Relaxed structures from a DFT study of B on Hf's site in HfO2 (P21/c)

They can include metastable forms, forms that only their symmetry keeps from distorting, and reference structures, such as a clean host or a free molecule. Many lattices were held, and may come from another functional. Learned potentials proposed many of the starting structures, and made any amorphous part.

A supercell with the defect (1 B, 31 Hf and 64 O atoms, net moment 1 μB), relaxed in r2SCAN:
96
Lattice="1.7293 0 -10.4475 9.3624 0 5.2101 -5.1136 -10.3633 0.0068" pbc="T T T"
O -1.361 -8.616 -9.623
Hf 0.404 -2.369 -9.354
Hf -2.474 -10.171 -8.9
O 4.331 -0.89 -8.656
O -0.727 -6.063 -8.631
O 0.977 -9.149 -8.068
O 1.066 -3.811 -7.938
O 1.348 -6.42 -7.843
O 1.531 -1.309 -7.723
O -1.756 -9.509 -7.01
O 3.317 -4.405 -6.986
Hf 5.065 -5.42 -6.775
Hf 5.145 -0.143 -6.738
Hf -0.037 -5.388 -6.648
Hf 2.201 -2.787 -6.314
Hf 7.295 -2.818 -6.324
O 3.964 -7.173 -6.113
O 3.939 -1.734 -6.061
B 3.362 -8.414 -6.018
O -1.242 -6.892 -6.024
O 5.748 -9.142 -5.334
O 5.735 -3.954 -5.341
O 0.607 -3.837 -5.336
O 0.478 -9.212 -5.2
O 6.184 -6.44 -5.102
O 0.998 -6.309 -5.061
O 6.263 -1.3 -5.132
O 1.109 -1.239 -5.119
O 3.055 -8.736 -4.694
O -2.214 -8.614 -4.389
O 2.94 -3.456 -4.424
O 8.057 -3.472 -4.427
Hf -0.404 -7.575 -4.178
Hf 4.652 -2.363 -4.17
Hf 4.735 -7.535 -4.061
Hf -0.465 -2.351 -4.131
Hf 1.712 -10.141 -3.752
Hf -3.351 -10.137 -3.707
Hf 1.74 -4.955 -3.713
Hf 6.875 -4.931 -3.696
O -1.644 -6.061 -3.409
O 3.483 -6.084 -3.449
O 3.481 -0.864 -3.433
O 8.579 -0.876 -3.44
O 0.194 -9.022 -2.684
O 5.311 -9.012 -2.723
O 0.186 -3.846 -2.724
O 5.308 -3.837 -2.738
O 0.69 -6.517 -2.498
O 5.817 -6.498 -2.49
O 0.692 -1.351 -2.501
O 5.804 -1.314 -2.528
O 2.569 -9.379 -1.956
O -2.627 -9.521 -1.782
O 2.511 -4.329 -1.802
O 7.612 -4.29 -1.81
Hf 9.318 -0.203 -1.56
Hf -0.897 -5.428 -1.533
Hf 4.226 -5.392 -1.517
Hf 4.223 -0.22 -1.541
Hf 1.328 -7.982 -1.108
Hf 6.444 -8 -1.066
Hf 1.337 -2.834 -1.085
Hf 6.428 -2.789 -1.088
O -2.081 -6.928 -0.808
O 3.05 -6.886 -0.804
O 3.061 -1.747 -0.817
O 8.115 -1.651 -0.789
O -0.23 -9.107 -0.14
O 4.848 -9.105 -0.122
O -0.246 -3.941 -0.115
O 4.874 -3.92 -0.117
O 0.25 -6.457 0.098
O 5.345 -6.433 0.114
O 0.262 -1.284 0.108
O 5.354 -1.235 0.107
O 2.086 -8.684 0.765
O 2.069 -3.468 0.819
O 7.181 -3.451 0.797
Hf -1.316 -7.648 1.074
Hf 3.781 -7.569 1.077
Hf 3.787 -2.371 1.094
Hf 0.859 -10.124 1.531
Hf 0.867 -4.963 1.501
Hf 6.022 -4.978 1.524
O 2.573 -6.078 1.81
O 7.706 -0.859 1.855
O 4.437 -9.044 2.494
O 4.398 -3.888 2.512
O 4.905 -6.529 2.723
O 4.951 -1.359 2.713
O 6.745 -4.324 3.411
O 1.683 -9.385 3.472
Hf 8.532 -0.273 3.696
Hf 5.569 -8.008 4.118
O 7.296 -1.721 4.408

A supercell with the defect (1 B, 31 Hf and 64 O atoms, net moment 1 μB), relaxed in HSE06:
96
Lattice="1.7293 0 -10.4475 9.3624 0 5.2101 -5.1136 -10.3633 0.0068" pbc="T T T"
O -1.352 -8.636 -9.642
Hf 0.399 -2.367 -9.352
Hf -2.472 -10.173 -8.898
O -0.704 -6.067 -8.61
O 4.318 -0.908 -8.639
O 0.981 -9.16 -8.082
O 1.082 -3.805 -7.947
O 1.323 -6.419 -7.838
O 1.52 -1.302 -7.715
O -1.746 -9.491 -7.027
O 3.327 -4.392 -7.004
Hf 5.066 -5.418 -6.781
Hf 5.141 -0.14 -6.739
Hf -0.053 -5.38 -6.636
Hf 2.204 -2.787 -6.317
Hf 7.299 -2.817 -6.324
O 3.966 -7.172 -6.098
B 3.379 -8.418 -6.016
O -1.257 -6.876 -6.005
O 3.929 -1.719 -6.045
O 5.758 -9.144 -5.343
O 5.749 -3.954 -5.35
O 0.614 -3.828 -5.343
O 0.482 -9.215 -5.198
O 6.177 -6.439 -5.092
O 6.255 -1.304 -5.126
O 1.096 -1.238 -5.112
O 0.975 -6.296 -5.047
O 3.07 -8.75 -4.7
O -2.208 -8.629 -4.405
O 2.948 -3.472 -4.443
O 8.068 -3.488 -4.443
Hf -0.409 -7.576 -4.176
Hf 4.646 -2.365 -4.174
Hf 4.732 -7.533 -4.058
Hf -0.47 -2.351 -4.132
Hf 1.711 -10.144 -3.751
Hf -3.348 -10.137 -3.709
Hf 1.742 -4.954 -3.711
Hf 6.884 -4.931 -3.698
O -1.655 -6.077 -3.391
O 3.475 -6.096 -3.435
O 3.47 -0.88 -3.418
O 8.568 -0.891 -3.424
O 0.203 -9.025 -2.688
O 5.321 -9.012 -2.73
O 0.196 -3.848 -2.731
O 5.322 -3.84 -2.749
O 0.678 -6.517 -2.488
O 5.808 -6.497 -2.484
O 0.682 -1.352 -2.494
O 5.793 -1.312 -2.523
O 2.574 -9.369 -1.969
O -2.618 -9.507 -1.799
O 2.521 -4.314 -1.816
O 7.617 -4.277 -1.824
Hf 9.31 -0.201 -1.559
Hf -0.903 -5.432 -1.531
Hf 4.222 -5.393 -1.518
Hf 4.217 -0.221 -1.544
Hf 1.331 -7.982 -1.108
Hf 6.446 -8.001 -1.066
Hf 1.341 -2.835 -1.086
Hf 6.43 -2.788 -1.089
O -2.094 -6.916 -0.793
O 3.04 -6.873 -0.791
O 3.05 -1.732 -0.801
O 8.105 -1.638 -0.774
O -0.222 -9.107 -0.147
O 4.855 -9.101 -0.13
O -0.233 -3.942 -0.124
O 4.884 -3.917 -0.127
O 0.239 -6.462 0.107
O 5.332 -6.433 0.121
O 0.251 -1.287 0.115
O 5.343 -1.236 0.113
O 2.092 -8.697 0.752
O 2.079 -3.483 0.801
O 7.191 -3.466 0.778
Hf -1.323 -7.659 1.064
Hf 3.773 -7.567 1.077
Hf 3.781 -2.368 1.093
Hf 0.861 -10.127 1.528
Hf 0.871 -4.957 1.496
Hf 6.027 -4.978 1.523
O 2.563 -6.09 1.823
O 7.698 -0.872 1.87
O 4.447 -9.047 2.485
O 4.407 -3.892 2.502
O 4.894 -6.53 2.728
O 4.94 -1.36 2.719
O 6.753 -4.31 3.394
O 1.697 -9.375 3.464
Hf 8.528 -0.277 3.697
Hf 5.569 -8.012 4.116
O 7.289 -1.71 4.424

A supercell with the defect (1 B, 31 Hf and 64 O atoms, net moment 1 μB), relaxed in PBEsol:
96
Lattice="1.7293 0 -10.4475 9.3624 0 5.2101 -5.1136 -10.3633 0.0068" pbc="T T T"
O -1.334 -8.631 -9.624
Hf 0.413 -2.366 -9.355
Hf -2.478 -10.155 -8.905
O -0.881 -6.126 -8.608
O 4.316 -0.899 -8.645
O 0.962 -9.153 -8.069
O 1.447 -6.412 -7.864
O 1.064 -3.796 -7.938
O 1.529 -1.302 -7.725
O -1.75 -9.494 -7.014
O 3.341 -4.375 -6.987
Hf 5.069 -5.42 -6.772
Hf 0.027 -5.433 -6.741
Hf 5.155 -0.143 -6.74
Hf 2.193 -2.79 -6.318
Hf 7.289 -2.821 -6.325
O 3.967 -7.167 -6.115
B 3.362 -8.41 -6.027
O -1.247 -6.885 -6.029
O 3.927 -1.707 -6.048
O 0.616 -3.848 -5.35
O 5.749 -9.139 -5.331
O 5.73 -3.942 -5.342
O 0.476 -9.213 -5.196
O 6.159 -6.437 -5.107
O 0.993 -6.312 -5.074
O 6.266 -1.298 -5.134
O 1.105 -1.235 -5.121
O 3.05 -8.736 -4.697
O -2.202 -8.621 -4.4
O 8.069 -3.488 -4.438
O 2.942 -3.449 -4.426
Hf -0.391 -7.564 -4.187
Hf 4.654 -2.359 -4.166
Hf 4.722 -7.527 -4.062
Hf -0.459 -2.353 -4.139
Hf -3.358 -10.132 -3.704
Hf 1.706 -10.139 -3.748
Hf 1.724 -4.951 -3.733
Hf 6.86 -4.938 -3.688
O 3.466 -6.077 -3.454
O -1.662 -6.083 -3.4
O 3.473 -0.863 -3.421
O 8.574 -0.881 -3.44
O 0.196 -9.021 -2.683
O 5.311 -9.008 -2.722
O 0.178 -3.847 -2.727
O 5.289 -3.828 -2.72
O 0.688 -6.517 -2.514
O 5.781 -6.496 -2.481
O 0.692 -1.351 -2.504
O 5.804 -1.311 -2.531
O 2.572 -9.382 -1.956
O -2.612 -9.495 -1.787
O 2.501 -4.325 -1.809
O 7.637 -4.273 -1.825
Hf 9.322 -0.206 -1.558
Hf -0.883 -5.424 -1.536
Hf 4.214 -5.391 -1.517
Hf 4.235 -0.213 -1.53
Hf 1.321 -7.985 -1.107
Hf 6.433 -7.991 -1.072
Hf 1.331 -2.843 -1.074
Hf 6.431 -2.805 -1.095
O -2.094 -6.884 -0.77
O 3.048 -6.891 -0.805
O 3.048 -1.731 -0.812
O 8.11 -1.649 -0.79
O -0.23 -9.096 -0.131
O 4.852 -9.104 -0.118
O -0.251 -3.946 -0.108
O 4.872 -3.922 -0.11
O 0.261 -6.456 0.064
O 5.344 -6.435 0.116
O 0.257 -1.278 0.105
O 5.349 -1.233 0.103
O 2.089 -8.68 0.767
O 2.071 -3.467 0.815
O 7.187 -3.463 0.789
Hf -1.288 -7.564 1.133
Hf 3.785 -7.562 1.083
Hf 3.782 -2.374 1.092
Hf 0.842 -10.112 1.526
Hf 0.844 -5.007 1.531
Hf 6.009 -4.976 1.525
O 2.604 -6.058 1.801
O 7.701 -0.866 1.851
O 4.442 -9.041 2.501
O 4.408 -3.884 2.516
O 4.918 -6.528 2.729
O 4.946 -1.358 2.711
O 6.759 -4.311 3.401
O 1.685 -9.387 3.46
Hf 8.532 -0.274 3.69
Hf 5.571 -8.001 4.14
O 7.289 -1.716 4.409

A supercell with the defect (1 B, 31 Hf and 64 O atoms, net moment 1 μB), relaxed in RPBE:
96
Lattice="1.7293 0 -10.4475 9.3624 0 5.2101 -5.1136 -10.3633 0.0068" pbc="T T T"
O -1.353 -8.602 -9.592
Hf 0.417 -2.371 -9.357
Hf -2.48 -10.155 -8.905
O 4.337 -0.87 -8.678
O -0.848 -6.095 -8.64
O 0.958 -9.139 -8.048
O 1.047 -3.803 -7.932
O 1.482 -6.443 -7.844
O 1.543 -1.309 -7.731
O -1.771 -9.524 -6.984
O 3.317 -4.403 -6.95
Hf 5.062 -5.417 -6.767
Hf 0.046 -5.441 -6.74
Hf 5.156 -0.139 -6.739
Hf 2.192 -2.788 -6.314
Hf 7.287 -2.819 -6.324
O 3.946 -7.163 -6.14
O -1.224 -6.908 -6.056
O 3.948 -1.738 -6.079
B 3.331 -8.397 -6.025
O 5.731 -9.135 -5.324
O 0.601 -3.86 -5.342
O 5.716 -3.946 -5.332
O 0.476 -9.206 -5.204
O 6.168 -6.438 -5.115
O 1.036 -6.336 -5.089
O 6.277 -1.292 -5.138
O 1.121 -1.236 -5.126
O 3.021 -8.701 -4.686
O -2.215 -8.594 -4.369
O 8.052 -3.463 -4.41
O 2.922 -3.423 -4.392
Hf -0.381 -7.565 -4.192
Hf 4.657 -2.364 -4.164
Hf 4.719 -7.53 -4.067
Hf -0.458 -2.356 -4.136
Hf 1.709 -10.139 -3.751
Hf -3.357 -10.135 -3.701
Hf 1.724 -4.96 -3.735
Hf 6.862 -4.943 -3.682
O 3.483 -6.055 -3.477
O 8.594 -0.854 -3.47
O -1.639 -6.055 -3.43
O 3.493 -0.837 -3.449
O 0.183 -9.018 -2.681
O 5.296 -9.005 -2.716
O 0.165 -3.843 -2.72
O 5.275 -3.827 -2.712
O 0.704 -6.52 -2.52
O 5.798 -6.498 -2.487
O 0.703 -1.35 -2.508
O 5.821 -1.315 -2.534
O 2.563 -9.395 -1.939
O -2.631 -9.525 -1.755
O 2.48 -4.353 -1.779
O 7.626 -4.298 -1.795
Hf 9.327 -0.202 -1.56
Hf -0.88 -5.42 -1.537
Hf 4.216 -5.387 -1.516
Hf 4.237 -0.212 -1.531
Hf 1.321 -7.983 -1.105
Hf 6.434 -7.987 -1.069
Hf 1.328 -2.838 -1.073
Hf 6.431 -2.804 -1.092
O -2.072 -6.911 -0.799
O 3.066 -6.914 -0.829
O 3.069 -1.761 -0.843
O 8.125 -1.665 -0.811
O -0.245 -9.097 -0.123
O 4.841 -9.109 -0.11
O -0.266 -3.947 -0.101
O 4.858 -3.926 -0.1
O 0.276 -6.45 0.063
O 5.359 -6.433 0.111
O 0.27 -1.271 0.098
O 5.364 -1.231 0.098
O 2.077 -8.662 0.79
O 2.048 -3.439 0.849
O 7.168 -3.438 0.821
Hf -1.282 -7.567 1.138
Hf 3.788 -7.565 1.084
Hf 3.785 -2.38 1.093
Hf 0.838 -10.112 1.53
Hf 0.843 -5.014 1.536
Hf 6.007 -4.98 1.528
O 2.625 -6.03 1.774
O 7.712 -0.844 1.83
O 4.427 -9.038 2.508
O 4.392 -3.879 2.526
O 4.931 -6.529 2.726
O 4.96 -1.358 2.705
O 6.741 -4.336 3.431
O 1.65 -9.398 3.486
Hf 8.528 -0.263 3.69
Hf 5.573 -7.995 4.143
O 7.302 -1.734 4.383
